Relaxed structures from a DFT study of Cu on C's site in SiC (P63mc)

They can include metastable forms and reference structures, such as a clean host or a free molecule. Learned potentials proposed many of the starting structures, and made any amorphous part.

A periodic cell (C47CuSi48, charge -3), relaxed in r2SCAN:
96
Lattice="0 0 10.0772 9.2335 5.3309 0 0 10.6619 0" pbc="T T T"
Si 1.536 2.646 0.013
Si 4.616 2.665 0.014
Si 3.076 5.33 0.013
Si 6.172 5.34 0.01
Si 1.525 8.004 0.01
Si 4.614 7.997 0.012
Si 7.695 7.981 0.011
Si 3.062 10.669 0.012
Si 6.154 10.663 0.014
Si 9.232 10.661 0.013
Si 7.71 13.338 0.01
Cu 0.003 0.002 1.941
C 1.573 2.746 1.889
C 4.601 2.657 1.895
C 3.078 5.326 1.888
C 6.061 5.328 1.889
C 1.596 7.911 1.888
C 4.628 7.987 1.895
C 7.647 8.089 1.889
C 3.167 10.65 1.889
C 6.153 10.666 1.888
C 9.232 10.677 1.896
C 7.644 13.253 1.888
Si 3.048 1.759 2.512
Si 4.58 4.432 2.513
Si 7.564 4.371 2.547
Si 1.547 4.472 2.511
Si -0.001 7.135 2.513
Si 3.104 7.077 2.512
Si 6.177 7.096 2.513
Si 4.649 9.765 2.511
Si 7.68 9.813 2.512
Si 6.131 12.415 2.512
Si 9.222 7.259 2.554
Si 1.665 9.69 2.552
C 3.064 1.769 4.418
C 4.597 4.434 4.41
C 1.542 4.465 4.412
C 3.095 7.093 4.412
C 6.168 7.101 4.418
C 4.638 9.764 4.412
C 7.691 9.797 4.412
C 6.138 12.427 4.41
C 9.232 12.453 4.418
C 7.626 4.404 4.46
C 9.231 7.189 4.467
C 1.608 9.731 4.465
Si 0.001 0.001 4.886
Si 1.53 2.691 5.049
Si 4.608 2.66 5.033
Si 0 5.343 5.035
Si 3.079 5.33 5.042
Si 6.139 5.311 5.048
Si 4.627 7.989 5.035
Si 3.095 10.64 5.049
Si 6.157 10.663 5.042
Si 7.668 13.325 5.047
Si 1.566 7.99 5.05
Si 7.704 8.024 5.051
C 0 0 6.859
C 1.549 2.684 6.925
C 4.617 2.666 6.928
C -0.001 5.331 6.928
C 3.078 5.331 6.933
C 6.134 5.333 6.923
C 1.549 7.974 6.924
C 4.616 7.997 6.928
C 7.682 8.017 6.924
C 3.1 10.661 6.924
C 6.155 10.663 6.933
C 7.685 13.308 6.923
Si 1.548 0.893 7.519
Si 7.688 6.226 7.516
Si 0.002 8.876 7.515
Si 0.001 3.55 7.558
Si 3.081 3.553 7.573
Si 6.16 3.557 7.558
Si 1.537 6.216 7.572
Si 4.616 6.223 7.571
Si 3.074 8.887 7.557
Si 6.153 8.885 7.571
Si 7.697 11.548 7.571
Si 4.618 11.554 7.573
C 1.571 0.906 9.376
C 7.664 6.241 9.372
C 0.002 8.847 9.37
C 0.001 3.553 9.456
C 3.083 3.557 9.459
C 6.159 3.557 9.457
C 1.539 6.213 9.458
C 4.611 6.222 9.457
C 3.076 8.885 9.455
C 6.151 8.889 9.457
C 7.693 11.545 9.457
C 4.622 11.554 9.459
Si 9.23 15.989 9.987

A periodic cell (C47CuSi48, charge -1), relaxed in r2SCAN:
96
Lattice="0 0 10.0772 9.2335 5.3309 0 0 10.6619 0" pbc="T T T"
Si 1.556 2.655 0.016
Si 0.01 5.323 0.017
Si 3.092 5.334 0.017
Si 6.183 5.319 0.026
Si 4.628 7.989 0.016
Si 7.725 7.971 0.022
Si 6.162 10.646 0.016
Si 4.63 13.324 0.019
Si 7.71 13.316 0.016
Cu 9.015 5.453 1.821
C 4.615 2.667 1.903
C 1.604 2.766 1.906
C 6.092 5.325 1.907
C 3.072 5.372 1.897
C 1.523 8.007 1.882
C 4.622 7.995 1.902
C 7.698 8.008 1.908
C 6.128 10.632 1.896
C 3.095 10.677 1.881
C 9.23 10.665 1.904
C 7.637 13.219 1.902
Si 3.076 1.795 2.526
Si 1.555 4.495 2.529
Si 4.585 4.451 2.533
Si 3.079 7.127 2.52
Si 6.172 7.09 2.542
Si 1.544 9.809 2.48
Si 4.611 9.762 2.519
Si 7.685 9.78 2.532
Si 6.123 12.391 2.528
Si 9.213 12.442 2.526
Si 7.525 14.945 2.636
Si 0.096 1.972 2.676
C 3.068 1.787 4.425
C 4.596 4.447 4.428
C 1.54 4.469 4.425
C 3.08 7.118 4.414
C 6.166 7.102 4.439
C 1.529 9.783 4.392
C 4.612 9.768 4.414
C 7.684 9.786 4.427
C 6.134 12.425 4.423
C 9.221 12.444 4.423
C 0.01 1.86 4.532
C 7.627 15.059 4.513
Si 9.205 5.346 4.99
Si 1.536 8.005 5.021
Si 4.621 7.996 5.046
Si 3.071 10.664 5.025
Si 1.552 2.707 5.085
Si 4.611 2.669 5.05
Si 3.074 5.346 5.053
Si 6.132 5.319 5.079
Si 7.692 8.023 5.084
Si 6.144 10.659 5.051
Si 9.229 10.669 5.051
Si 7.664 13.302 5.074
C 1.563 2.692 6.947
C 4.621 2.668 6.941
C 0.002 5.327 6.94
C 3.087 5.337 6.941
C 1.557 7.987 6.9
C 4.625 7.993 6.937
C 0.01 10.653 6.906
C 3.095 10.653 6.905
C 6.156 10.651 6.94
C 7.683 13.294 6.939
C 6.149 5.331 6.956
C 7.692 8.003 6.958
Si 0.005 8.847 7.505
Si 1.571 11.563 7.512
Si 0.011 3.551 7.577
Si 3.094 3.563 7.587
Si 1.544 6.217 7.563
Si 4.624 6.222 7.585
Si 7.703 6.215 7.553
Si 3.085 8.882 7.552
Si 6.16 8.879 7.586
Si 4.624 11.549 7.564
Si 7.696 11.534 7.583
Si 6.165 14.21 7.576
C 7.72 6.204 9.447
C 0.022 8.796 9.354
C 1.615 11.569 9.366
C 0.018 3.545 9.472
C 3.099 3.558 9.475
C 1.553 6.205 9.457
C 4.634 6.216 9.472
C 3.09 8.88 9.453
C 6.172 8.868 9.475
C 4.64 11.548 9.456
C 7.701 11.529 9.471
C 6.173 14.208 9.471
Si 0.113 10.575 9.878
Si 1.544 7.983 10.068
Si 3.096 10.666 10.068

A periodic cell (C47CuSi48, charge -1, atomic moments summing to 1.1 μB), relaxed in r2SCAN:
96
Lattice="0 0 10.0772 9.2335 5.3309 0 0 10.6619 0" pbc="T T T"
Si 1.536 2.659 0.006
Si 4.615 2.664 0.008
Si 3.072 5.331 0.006
Si 1.533 8.001 0.003
Si 4.615 7.994 0.007
Si 7.696 7.988 0.002
Si 3.071 10.663 0.006
Si 6.152 10.656 0.005
Si 9.231 10.662 0.006
C 1.589 2.747 1.888
C 4.612 2.663 1.893
C 0.001 5.343 1.893
C 3.069 5.345 1.886
C 6.056 5.333 1.877
Cu 9.219 5.328 1.921
C 1.568 7.97 1.892
C 4.628 7.993 1.893
C 7.685 8.036 1.89
C 6.159 10.646 1.885
C 3.168 10.666 1.889
C 7.645 13.237 1.877
Si 3.074 1.776 2.521
Si 4.572 4.441 2.514
Si 1.549 4.484 2.516
Si 3.097 7.097 2.516
Si 6.169 7.098 2.517
Si 4.655 9.763 2.517
Si 7.693 9.796 2.516
Si 6.13 12.4 2.514
Si 9.23 12.455 2.518
Si 7.506 14.993 2.507
Si 0.054 1.954 2.596
Si 1.713 9.733 2.594
C 3.072 1.775 4.421
C 4.603 4.439 4.409
C 7.659 4.421 4.419
C 1.543 4.46 4.414
C 0.004 7.119 4.416
C 3.092 7.103 4.412
C 6.167 7.106 4.415
C 4.633 9.77 4.415
C 7.696 9.789 4.412
C 6.145 12.431 4.409
C 0.008 1.839 4.476
C 1.594 9.751 4.474
Si 0.006 0.005 4.968
Si 4.614 2.665 5.037
Si 0.002 5.34 5.038
Si 3.08 5.334 5.043
Si 6.145 5.323 5.034
Si 4.627 7.995 5.037
Si 6.159 10.664 5.043
Si 7.682 13.321 5.035
Si 1.547 2.69 5.061
Si 1.56 7.986 5.051
Si 7.696 8.02 5.052
Si 3.102 10.659 5.06
C 1.547 2.678 6.936
C 4.616 2.666 6.927
C 0 5.331 6.927
C 3.076 5.33 6.931
C 6.139 5.328 6.913
C 1.55 7.981 6.925
C 4.617 7.997 6.927
C 7.685 8.012 6.925
C 3.093 10.664 6.936
C 6.154 10.661 6.931
C 7.684 13.314 6.914
C 9.228 15.989 6.892
Si 1.545 0.892 7.534
Si 7.677 6.228 7.515
Si 9.232 14.195 7.516
Si -0.001 3.554 7.561
Si 3.083 3.556 7.57
Si 6.157 3.554 7.554
Si 1.538 6.215 7.568
Si 4.612 6.221 7.56
Si 3.079 8.885 7.561
Si 6.152 8.886 7.568
Si 7.694 11.544 7.561
Si 4.621 11.555 7.569
C 1.544 0.891 9.418
C 4.604 6.221 9.448
C 7.65 6.237 9.384
C 7.689 11.537 9.448
C 9.228 14.165 9.383
C -0.001 3.553 9.457
C 3.08 3.554 9.458
C 6.155 3.553 9.451
C 1.537 6.217 9.457
C 3.077 8.886 9.457
C 6.152 8.883 9.457
C 4.618 11.552 9.457
Si 9.184 15.961 9.917
Si 6.146 5.334 10.072
Si 7.692 13.316 10.073

A periodic cell (C47CuSi48, charge +1), relaxed in r2SCAN:
96
Lattice="0 0 10.0772 9.2335 5.3309 0 0 10.6619 0" pbc="T T T"
Si 1.526 2.663 0.027
Si 3.066 5.327 0.008
Si 1.535 7.992 0
Si 4.614 7.985 0.012
Si 7.701 7.982 0.005
Si 3.069 10.646 0.02
Si 6.144 10.642 0.008
Si 9.226 10.658 0.011
Si 4.612 13.319 0.014
Cu 0.005 0.124 1.814
C 1.613 2.753 1.911
C 0.011 5.34 1.901
C 6.092 5.342 1.87
C 3.077 5.374 1.892
C 1.53 8.035 1.9
C 4.634 8 1.901
C 7.731 7.968 1.905
C 6.165 10.631 1.893
C 3.144 10.682 1.907
C 7.666 13.241 1.867
C 4.628 13.331 1.901
Si 4.585 4.447 2.528
Si 1.566 4.504 2.542
Si 0 7.113 2.532
Si 3.099 7.126 2.533
Si 6.17 7.102 2.537
Si 4.656 9.763 2.541
Si 7.712 9.783 2.536
Si 6.138 12.399 2.526
Si 7.518 14.975 2.465
Si 3.101 1.796 2.552
Si 0.116 2.039 2.716
Si 1.728 9.76 2.653
C 3.079 1.782 4.444
C 4.616 4.444 4.414
C 1.552 4.458 4.435
C 0.011 7.112 4.42
C 3.093 7.112 4.42
C 6.169 7.116 4.425
C 4.627 9.778 4.433
C 7.7 9.787 4.424
C 6.153 12.438 4.413
C 7.706 15.108 4.362
C 0.02 1.845 4.541
C 1.581 9.768 4.494
Si 0.011 0.015 5.02
Si 6.156 5.334 5.019
Si 7.697 13.322 5.019
Si 1.574 2.699 5.111
Si 4.625 2.671 5.053
Si 0.009 5.337 5.055
Si 3.089 5.339 5.056
Si 1.558 7.978 5.06
Si 4.626 8.002 5.054
Si 7.684 8.031 5.08
Si 3.107 10.676 5.09
Si 6.161 10.668 5.056
C 0 5.326 6.94
C 3.077 5.324 6.941
C 6.142 5.319 6.9
C 1.554 7.976 6.928
C 4.616 7.995 6.939
C 7.683 8.014 6.946
C 6.147 10.658 6.941
C 4.616 13.325 6.939
C 7.677 13.313 6.897
C 9.219 15.98 6.924
C 1.55 2.668 6.984
C 3.079 10.663 6.969
Si 7.657 6.229 7.504
Si 9.227 14.165 7.493
Si 3.09 3.554 7.59
Si 1.539 6.209 7.575
Si 4.611 6.217 7.557
Si 3.079 8.878 7.574
Si 6.147 8.885 7.582
Si 9.232 8.886 7.581
Si 1.531 11.544 7.568
Si 7.689 11.539 7.556
Si 4.62 11.553 7.583
Si 6.155 14.211 7.551
C 4.595 6.213 9.448
C 7.621 6.231 9.383
C 7.678 11.52 9.448
C 9.214 14.109 9.363
C 3.073 3.542 9.479
C 1.531 6.212 9.47
C 3.074 8.877 9.469
C 6.153 8.868 9.475
C 9.231 8.878 9.474
C 1.493 11.519 9.506
C 4.605 11.543 9.474
C 6.15 14.206 9.45
Si 9.107 15.881 9.777
Si 6.12 5.322 10.059
Si 7.672 13.285 10.056

A periodic cell (C47CuSi48, charge +1, atomic moments summing to 1.1 μB), relaxed in r2SCAN:
96
Lattice="0 0 10.0772 9.2335 5.3309 0 0 10.6619 0" pbc="T T T"
Si 1.55 2.673 0.002
Si 0.006 5.332 0.011
Si 3.084 5.335 0.007
Si 6.16 5.322 0.005
Si 4.626 7.992 0.011
Si 7.712 7.994 0.003
Si 6.162 10.651 0.007
Si 4.623 13.323 0.012
Si 7.694 13.316 0.001
Cu 9.069 5.39 1.813
C 1.589 2.726 1.896
C 0.001 5.334 1.901
C 6.109 5.334 1.896
C 3.071 5.358 1.891
C 1.525 8.003 1.887
C 4.623 7.994 1.9
C 7.697 7.99 1.898
C 6.144 10.633 1.891
C 3.101 10.676 1.887
C 4.618 13.326 1.9
C 7.661 13.251 1.893
Si 3.087 1.788 2.539
Si 4.581 4.44 2.535
Si 1.552 4.489 2.534
Si 3.091 7.113 2.532
Si 6.158 7.1 2.547
Si 4.631 9.758 2.53
Si 7.693 9.789 2.537
Si 6.127 12.395 2.533
Si 9.223 12.435 2.538
Si 1.66 9.738 2.575
Si 0.066 2.017 2.661
Si 7.452 14.929 2.652
C 3.075 1.781 4.429
C 4.604 4.442 4.424
C 1.54 4.457 4.423
C 3.082 7.11 4.419
C 6.161 7.104 4.436
C 1.546 9.774 4.434
C 4.618 9.768 4.418
C 7.691 9.782 4.425
C 6.144 12.427 4.422
C 9.228 12.441 4.428
C 0.007 1.824 4.498
C 7.65 15.075 4.492
Si 9.222 5.336 5.024
Si 1.543 7.985 5.045
Si 3.094 10.667 5.049
Si 1.563 2.696 5.077
Si 4.618 2.667 5.054
Si 0 5.333 5.055
Si 3.076 5.338 5.056
Si 6.125 5.332 5.077
Si 4.618 7.997 5.054
Si 7.681 8.019 5.074
Si 6.15 10.657 5.056
Si 7.678 13.294 5.074
C 1.554 2.686 6.943
C 0.003 5.33 6.94
C 3.083 5.333 6.94
C 6.144 5.329 6.948
C 1.554 7.988 6.92
C 4.622 7.994 6.939
C 7.694 8.007 6.947
C 0.005 10.659 6.923
C 3.097 10.656 6.922
C 6.158 10.656 6.941
C 4.622 13.327 6.94
C 7.685 13.306 6.941
Si 7.682 6.227 7.53
Si 0.004 8.851 7.51
Si 1.573 11.566 7.512
Si 0.008 3.558 7.572
Si 3.094 3.561 7.579
Si 1.544 6.215 7.567
Si 4.614 6.223 7.579
Si 3.086 8.883 7.561
Si 6.154 8.884 7.578
Si 7.697 11.536 7.578
Si 4.628 11.551 7.569
Si 6.159 14.212 7.572
C 7.685 6.226 9.427
C 0.01 8.823 9.39
C 1.596 11.574 9.396
C 0.012 3.554 9.466
C 3.092 3.559 9.47
C 1.547 6.215 9.461
C 4.625 6.219 9.469
C 3.088 8.884 9.459
C 6.166 8.876 9.47
C 4.632 11.549 9.462
C 7.699 11.539 9.468
C 6.164 14.212 9.466
Si 0.044 10.633 9.758
Si 1.55 7.991 10.068
Si 3.095 10.659 10.07

A periodic cell (C47CuSi48, charge +3), relaxed in r2SCAN:
96
Lattice="0 0 10.0772 9.2335 5.3309 0 0 10.6619 0" pbc="T T T"
Si 1.531 2.69 0.01
Si 4.608 2.663 0.013
Si 3.075 5.335 0.009
Si 6.138 5.317 0.006
Si 1.558 7.993 0.006
Si 4.622 7.994 0.012
Si 7.699 8.018 0.006
Si 3.092 10.646 0.01
Si 6.154 10.662 0.009
Si 9.231 10.672 0.012
Si 7.671 13.324 0.007
Cu 0.019 10.648 1.375
C 1.543 2.664 1.903
C 4.613 2.666 1.9
C 3.072 5.335 1.895
C 6.151 5.342 1.899
C 1.531 7.985 1.9
C 4.614 7.998 1.899
C 7.679 7.995 1.898
C 3.081 10.669 1.903
C 6.153 10.656 1.895
C 9.232 10.662 1.9
C 7.699 13.32 1.9
Si 3.086 1.784 2.548
Si 4.598 4.433 2.54
Si 1.538 4.468 2.538
Si 3.096 7.094 2.541
Si 6.14 7.115 2.544
Si 4.639 9.763 2.54
Si 7.692 9.797 2.54
Si 6.135 12.429 2.54
Si 9.23 12.425 2.545
Si 7.56 4.367 2.614
Si 9.227 7.271 2.617
Si 1.681 9.688 2.622
C 3.079 1.78 4.432
C 1.536 4.447 4.423
C 4.61 4.44 4.423
C 3.079 7.106 4.425
C 6.15 7.111 4.43
C 4.618 9.772 4.425
C 7.693 9.778 4.424
C 6.149 12.437 4.424
C 9.231 12.435 4.431
C 7.69 4.442 4.464
C 9.231 7.109 4.466
C 1.538 9.773 4.471
Si 1.56 2.685 5.054
Si 4.619 2.668 5.058
Si 3.075 5.331 5.054
Si 6.125 5.343 5.052
Si 9.232 5.332 5.076
Si 1.542 7.967 5.054
Si 4.611 7.999 5.057
Si 7.669 8.016 5.053
Si 3.105 10.674 5.055
Si 6.154 10.662 5.055
Si 9.232 10.657 5.058
Si 7.689 13.298 5.053
C 1.544 2.693 6.932
C 4.615 2.667 6.942
C 3.076 5.332 6.939
C 6.127 5.324 6.929
C 1.556 7.98 6.932
C 4.615 7.998 6.941
C 7.687 8.024 6.93
C 3.103 10.656 6.932
C 6.154 10.664 6.939
C 9.232 10.663 6.942
C 7.674 13.311 6.931
C 9.231 5.334 7.056
Si 1.64 0.949 7.513
Si 7.591 6.279 7.51
Si -0.001 8.772 7.511
Si 0 3.567 7.573
Si 3.092 3.569 7.577
Si 6.145 3.55 7.572
Si 1.542 6.202 7.576
Si 4.597 6.227 7.576
Si 3.087 8.881 7.573
Si 6.141 8.9 7.575
Si 7.69 11.533 7.576
Si 4.635 11.558 7.577
Si 9.229 5.335 9.178
C 1.569 0.908 9.449
C 7.662 6.239 9.441
C 9.232 14.187 9.449
C -0.001 3.56 9.466
C 3.074 3.556 9.471
C 6.152 3.554 9.464
C 1.538 6.224 9.468
C 4.618 6.22 9.469
C 3.08 8.885 9.465
C 6.158 8.886 9.468
C 4.614 11.55 9.47
C 7.692 11.555 9.469

A periodic cell (C47CuSi48, charge -2, atomic moments summing to 0.6 μB), relaxed in r2SCAN:
96
Lattice="0 0 10.0772 9.2335 5.3309 0 0 10.6619 0" pbc="T T T"
Si 1.544 2.657 0
Si 4.619 2.668 0.011
Si 3.076 5.337 0.009
Si 6.169 5.34 0.007
Si 1.526 8.015 0.005
Si 4.617 7.998 0.009
Si 7.698 7.984 -0.001
Si 3.066 10.672 0.005
Si 6.155 10.66 0.01
Si 9.232 10.664 0.01
Si 7.707 13.337 0.009
C 1.589 2.745 1.884
C 0 5.34 1.895
C 3.07 5.343 1.887
C 6.067 5.326 1.89
Cu 9.187 5.305 1.893
C 1.564 7.971 1.895
C 4.626 7.989 1.894
C 7.684 8.033 1.888
C 6.151 10.642 1.887
C 3.149 10.659 1.892
C 7.641 13.231 1.889
C 4.61 13.322 1.894
Si 3.069 1.771 2.515
Si 4.58 4.44 2.515
Si 1.548 4.478 2.512
Si 3.092 7.098 2.514
Si 6.173 7.09 2.517
Si 4.642 9.76 2.512
Si 7.691 9.79 2.512
Si 6.131 12.399 2.515
Si 9.226 12.458 2.519
Si 0.057 1.909 2.561
Si 1.658 9.747 2.603
Si 7.531 14.986 2.572
C 4.596 4.434 4.411
C 1.54 4.46 4.41
C 3.091 7.098 4.412
C 6.166 7.098 4.418
C 4.634 9.763 4.411
C 7.695 9.787 4.409
C 3.07 12.432 4.418
C 6.14 12.422 4.412
C 9.232 12.45 4.421
C 0.006 1.835 4.455
C 1.601 9.74 4.484
C 7.627 15.062 4.473
Si 9.229 15.985 4.935
Si 1.539 2.686 5.049
Si 0.001 5.34 5.036
Si 3.077 5.331 5.042
Si 4.627 7.989 5.037
Si 7.702 8.015 5.042
Si 6.157 10.658 5.042
Si 4.611 13.322 5.037
Si 6.133 5.311 5.051
Si 1.561 7.986 5.055
Si 3.102 10.649 5.058
Si 7.669 13.315 5.055
C 1.55 2.685 6.921
C 4.619 2.666 6.929
C 0.001 5.332 6.928
C 3.076 5.334 6.932
C 6.13 5.331 6.922
C 9.231 5.333 6.876
C 1.55 7.979 6.926
C 4.617 7.997 6.928
C 7.688 8.018 6.913
C 3.102 10.662 6.927
C 6.157 10.661 6.932
C 7.684 13.307 6.927
Si 1.553 0.897 7.515
Si 7.678 6.231 7.506
Si 0 8.873 7.517
Si 0.002 3.552 7.555
Si 3.084 3.558 7.569
Si 6.16 3.557 7.56
Si 1.537 6.219 7.572
Si 4.614 6.224 7.57
Si 3.077 8.888 7.559
Si 6.155 8.884 7.567
Si 7.697 11.546 7.571
Si 4.622 11.554 7.572
C 1.576 0.913 9.371
C 7.649 6.253 9.356
C 0.002 8.855 9.376
C 0.004 3.555 9.453
C 3.087 3.563 9.456
C 6.16 3.558 9.458
C 1.538 6.222 9.461
C 4.61 6.224 9.457
C 3.079 8.89 9.457
C 6.154 8.889 9.456
C 7.694 11.545 9.457
C 4.624 11.556 9.46
Si 9.215 5.353 9.922

A periodic cell (C47CuSi48, atomic moments summing to 0.5 μB), relaxed in r2SCAN:
96
Lattice="0 0 10.0772 9.2335 5.3309 0 0 10.6619 0" pbc="T T T"
Si 1.552 2.663 0.013
Si 0.005 5.324 0.014
Si 3.085 5.333 0.012
Si 6.159 5.319 0.007
Si 4.626 7.986 0.013
Si 7.717 7.978 0.01
Si 6.158 10.643 0.011
Si 3.085 10.658 0
Si 4.625 13.321 0.015
Si 7.696 13.302 0.002
C 1.627 2.773 1.899
C 0.006 5.332 1.903
C 6.093 5.324 1.893
C 3.078 5.375 1.893
Cu 9.057 5.45 1.867
C 1.525 8.024 1.892
C 4.63 7.993 1.901
C 7.723 7.977 1.904
C 6.141 10.618 1.894
C 3.109 10.675 1.891
C 7.641 13.201 1.886
C 4.625 13.324 1.902
Si 3.093 1.793 2.533
Si 4.585 4.446 2.531
Si 1.567 4.503 2.532
Si 3.09 7.126 2.526
Si 6.173 7.087 2.541
Si 4.628 9.756 2.526
Si 7.7 9.774 2.533
Si 6.128 12.377 2.528
Si 9.222 12.438 2.529
Si 1.615 9.794 2.568
Si 7.503 14.913 2.565
Si 0.142 2.008 2.667
C 3.076 1.781 4.429
C 4.605 4.441 4.422
C 1.548 4.463 4.427
C 0 7.111 4.423
C 3.086 7.114 4.417
C 6.169 7.103 4.433
C 1.552 9.775 4.439
C 4.619 9.768 4.419
C 7.694 9.782 4.424
C 6.144 12.423 4.42
C 0.02 1.846 4.516
C 7.656 15.071 4.453
Si 9.223 5.341 5.006
Si 1.547 7.992 5.042
Si 4.624 7.996 5.049
Si 1.565 2.7 5.09
Si 0.004 5.335 5.051
Si 3.082 5.342 5.054
Si 6.142 5.321 5.056
Si 7.694 8.021 5.075
Si 3.09 10.665 5.052
Si 6.152 10.656 5.053
Si 4.619 13.326 5.051
Si 7.68 13.304 5.058
C 0.005 5.326 6.939
C 3.084 5.332 6.94
C 6.147 5.324 6.934
C 1.554 7.984 6.917
C 4.623 7.992 6.937
C 7.693 8.005 6.946
C 0 10.655 6.913
C 3.092 10.657 6.929
C 6.157 10.651 6.939
C 4.623 13.325 6.939
C 7.687 13.302 6.928
C 1.56 2.681 6.955
Si 7.684 6.221 7.531
Si 0.003 8.85 7.512
Si 1.559 11.556 7.532
Si 0.009 3.552 7.575
Si 3.096 3.558 7.582
Si 1.545 6.215 7.569
Si 4.62 6.219 7.573
Si 3.085 8.88 7.561
Si 6.157 8.879 7.58
Si 4.626 11.548 7.57
Si 7.697 11.534 7.572
Si 6.163 14.209 7.567
C 7.678 6.219 9.417
C 0.006 8.811 9.378
C 1.568 11.552 9.415
C 0.013 3.546 9.469
C 3.093 3.554 9.47
C 1.546 6.211 9.464
C 4.622 6.214 9.461
C 3.087 8.879 9.46
C 6.168 8.869 9.471
C 4.627 11.545 9.464
C 7.696 11.526 9.461
C 6.166 14.205 9.463
Si 0.006 10.597 9.851
Si 1.542 7.991 10.073

A periodic cell (C47CuSi48, atomic moments summing to 1.7 μB), relaxed in r2SCAN:
96
Lattice="0 0 10.0772 9.2335 5.3309 0 0 10.6619 0" pbc="T T T"
Si 1.543 2.668 0.006
Si 0.003 5.331 0.014
Si 3.081 5.33 0.011
Si 6.155 5.328 0.005
Si 1.544 7.992 0.005
Si 4.62 7.993 0.013
Si 7.697 7.998 0.005
Si 3.084 10.659 0.006
Si 6.158 10.659 0.011
Si 4.618 13.324 0.014
Si 7.695 13.322 0.006
C 1.571 2.717 1.896
C 0.002 5.337 1.901
C 3.079 5.33 1.893
C 6.096 5.33 1.895
C 1.572 7.939 1.895
C 4.626 7.99 1.901
C 7.663 8.049 1.895
Cu 0.004 10.662 1.889
C 3.141 10.659 1.896
C 6.157 10.657 1.893
C 4.612 13.321 1.902
C 7.666 13.272 1.896
Si 4.584 4.432 2.529
Si 1.551 4.475 2.528
Si 0.001 7.11 2.534
Si 3.104 7.079 2.528
Si 6.16 7.103 2.534
Si 4.653 9.762 2.528
Si 7.686 9.806 2.529
Si 3.073 12.434 2.535
Si 6.133 12.41 2.529
Si 9.232 7.314 2.596
Si 1.72 9.665 2.597
Si 7.518 15 2.595
C 4.607 4.435 4.423
C 1.543 4.453 4.422
C 0.002 7.112 4.429
C 3.09 7.099 4.422
C 6.163 7.103 4.428
C 4.63 9.766 4.422
C 7.695 9.784 4.422
C 3.074 12.433 4.429
C 6.147 12.429 4.422
C 0.002 1.821 4.466
C 1.579 9.749 4.466
C 7.657 15.079 4.464
Si 0.002 10.661 5
Si 1.55 2.684 5.061
Si 0.003 5.334 5.05
Si 3.081 5.33 5.054
Si 6.137 5.326 5.061
Si 1.555 7.978 5.061
Si 4.624 7.992 5.051
Si 7.689 8.014 5.061
Si 3.102 10.657 5.061
Si 6.158 10.659 5.055
Si 4.615 13.323 5.051
Si 7.684 13.308 5.061
C 1.549 2.678 6.935
C 0.003 5.329 6.938
C 3.081 5.33 6.94
C 6.143 5.327 6.934
C 1.55 7.981 6.934
C 4.619 7.995 6.938
C 7.691 8.009 6.934
C 0.003 10.659 6.91
C 3.096 10.659 6.935
C 6.158 10.659 6.94
C 4.62 13.325 6.939
C 7.688 13.311 6.935
Si 7.68 6.228 7.525
Si 0.003 8.862 7.526
Si 1.561 11.56 7.527
Si 0.004 3.553 7.568
Si 3.087 3.556 7.574
Si 1.542 6.212 7.574
Si 4.615 6.221 7.573
Si 3.082 8.883 7.568
Si 6.154 8.885 7.574
Si 7.698 11.541 7.574
Si 4.625 11.551 7.574
Si 6.158 14.213 7.568
C 7.667 6.236 9.406
C 0.003 8.847 9.406
C 1.575 11.568 9.408
C 0.004 3.553 9.464
C 3.086 3.556 9.465
C 1.543 6.213 9.464
C 4.617 6.22 9.463
C 3.082 8.883 9.464
C 6.155 8.885 9.463
C 7.697 11.544 9.464
C 4.625 11.55 9.465
C 6.16 14.214 9.464
Si 0.003 10.66 9.855

A periodic cell (C47CuSi48, charge +2, atomic moments summing to 0.5 μB), relaxed in r2SCAN:
96
Lattice="0 0 10.0772 9.2335 5.3309 0 0 10.6619 0" pbc="T T T"
Si 4.617 2.668 0.005
Si 0.007 5.341 0.006
Si 3.083 5.344 0
Si 6.152 5.322 0.007
Si 4.627 8.001 0.006
Si 6.166 10.663 0
Si 7.682 13.331 0.009
Cu 9.068 5.238 1.71
C 1.564 2.691 1.878
C 4.612 2.664 1.894
C 3.059 5.344 1.886
C 6.104 5.334 1.899
C 1.525 7.988 1.884
C 4.614 7.993 1.894
C 7.678 7.992 1.881
C 6.149 10.639 1.885
C 3.104 10.673 1.88
C 9.229 10.663 1.895
C 7.666 13.276 1.901
Si 3.085 1.784 2.531
Si 4.569 4.435 2.536
Si 1.537 4.474 2.526
Si 3.09 7.099 2.534
Si 6.141 7.102 2.542
Si 4.639 9.757 2.527
Si 7.691 9.79 2.533
Si 6.122 12.4 2.537
Si 9.219 12.43 2.544
Si 0.021 1.965 2.575
Si 1.706 9.697 2.583
Si 7.413 14.937 2.706
C -0.001 1.782 4.425
C 3.076 1.778 4.417
C 1.533 4.449 4.412
C 4.599 4.441 4.424
C 3.074 7.108 4.419
C 6.15 7.101 4.429
C 1.542 9.772 4.43
C 4.618 9.767 4.412
C 7.691 9.773 4.418
C 6.144 12.427 4.425
C 9.224 12.44 4.431
C 7.642 4.413 4.522
Si 1.555 2.682 5.038
Si 9.219 5.325 5.029
Si 1.535 7.98 5.05
Si 7.677 8.004 5.046
Si 3.099 10.669 5.04
Si 4.614 2.666 5.052
Si 3.068 5.334 5.052
Si 6.111 5.338 5.086
Si 4.612 7.997 5.051
Si 6.152 10.654 5.052
Si 9.23 10.659 5.051
Si 7.677 13.287 5.087
C 0.009 0.008 6.936
C 1.546 2.691 6.911
C 4.62 2.669 6.935
C 0.002 5.334 6.934
C 3.079 5.34 6.935
C 1.547 7.997 6.932
C 4.619 7.998 6.934
C 7.698 8.006 6.928
C 3.103 10.658 6.912
C 6.162 10.661 6.935
C 6.139 5.334 6.956
C 7.688 13.314 6.958
Si 1.594 0.922 7.483
Si 7.673 6.237 7.518
Si 0.003 8.861 7.521
Si 0.006 3.563 7.556
Si 3.09 3.568 7.561
Si 6.152 3.553 7.575
Si 1.541 6.217 7.565
Si 4.608 6.231 7.578
Si 3.087 8.888 7.558
Si 6.154 8.89 7.564
Si 7.699 11.539 7.579
Si 4.633 11.556 7.562
C 1.633 0.946 9.371
C 7.688 6.238 9.444
C 0.01 8.878 9.45
C 0.01 3.563 9.453
C 3.092 3.573 9.455
C 6.16 3.558 9.467
C 1.544 6.229 9.458
C 4.627 6.229 9.468
C 3.088 8.893 9.454
C 6.164 8.889 9.456
C 4.637 11.557 9.456
C 7.705 11.557 9.469
Si 0.079 0.053 9.625
Si 1.556 2.698 10.061
Si 1.56 7.999 10.07
Si 7.704 8.018 10.068
Si 3.11 10.664 10.062
